PtCuPTe2 (Cmc21)

PtCuPTe2 was modelled from PtCuPS2 (Cmc21; itself a constructed crystal) by replacing S by Te.

r2SCAN: meta-GGA DFT (our DFT code), gave the structure
HSE06: hybrid DFT (our DFT code), relaxed for itself
PBEsol: plane-wave DFT (our DFT code), relaxed for itself
PET-OMAD-S: machine-learned potential, relaxed for itself

Computing times, on virtual CPUs of a shared AMD EPYC server
Method | k-points | One run
r2SCAN (our DFT code) | 8×5×8 | 3.7 min on 1 CPU
r2SCAN (VASP) | 8×5×8 | not given
PBEsol (our DFT code) | 8×5×8 | 2.7 min on 1 CPU
HLE17 (VASP) | 8×5×8 | not given
r2SCAN+SOC (our DFT code) | 8×5×8 | 2.7 min on 4 CPUs
HSE06 (our DFT code) | 8×5×8 | 2.2 min on 12 CPUs
PET-OMAD-S | n/a | under 1 s on 1 CPU
One run is the wall time to compute the 10-atom cell from scratch, at fixed geometry with those k-points, plus any analysis of its bands, orbitals and charges, which differs between methods.

The formation energy's elemental references include orthorhombic P. HSE06 tends to make a metal's bands too wide and its moments too large, so a GGA is often nearer to measurement. The density of states is a broadened average over interpolated bands, and can be 20% or more from the value at the Fermi level itself.

Method | Formation energy (eV/atom) | Volume per atom (Å³) | Density of states at E_F (states/eV per atom)
r2SCAN | −0.271 | 21.62 | 0.20
HSE06 | −0.338 | 21.46 | 0.11
PBEsol | −0.243 | 21.11 | 0.23
PET-OMAD-S | −0.223 | 21.36 | n/a

It has no band gap in r2SCAN, and the states at the Fermi level are mainly Te p and Pt d. It has none in HSE06 either.

At 0 K, PET-OMAD-S finds almost no stiffness against one strain.

The crystal is orthorhombic (Cmc21). Its primitive cell in extended XYZ format, in Å:
10
Lattice="3.9893 0 0 0 0 6.2553 1.9946 -8.6657 0" pbc="T T T"
P 1.995 -4.124 5.592
P 3.989 -4.542 2.464
Te 1.995 -7.106 0.803
Te 3.989 -1.559 3.931
Te 1.995 -2.104 0.869
Te 3.989 -6.561 3.997
Cu 1.995 -7.819 3.195
Cu 3.989 -0.847 0.067
Pt 1.995 -3.296 3.258
Pt 3.989 -5.37 0.13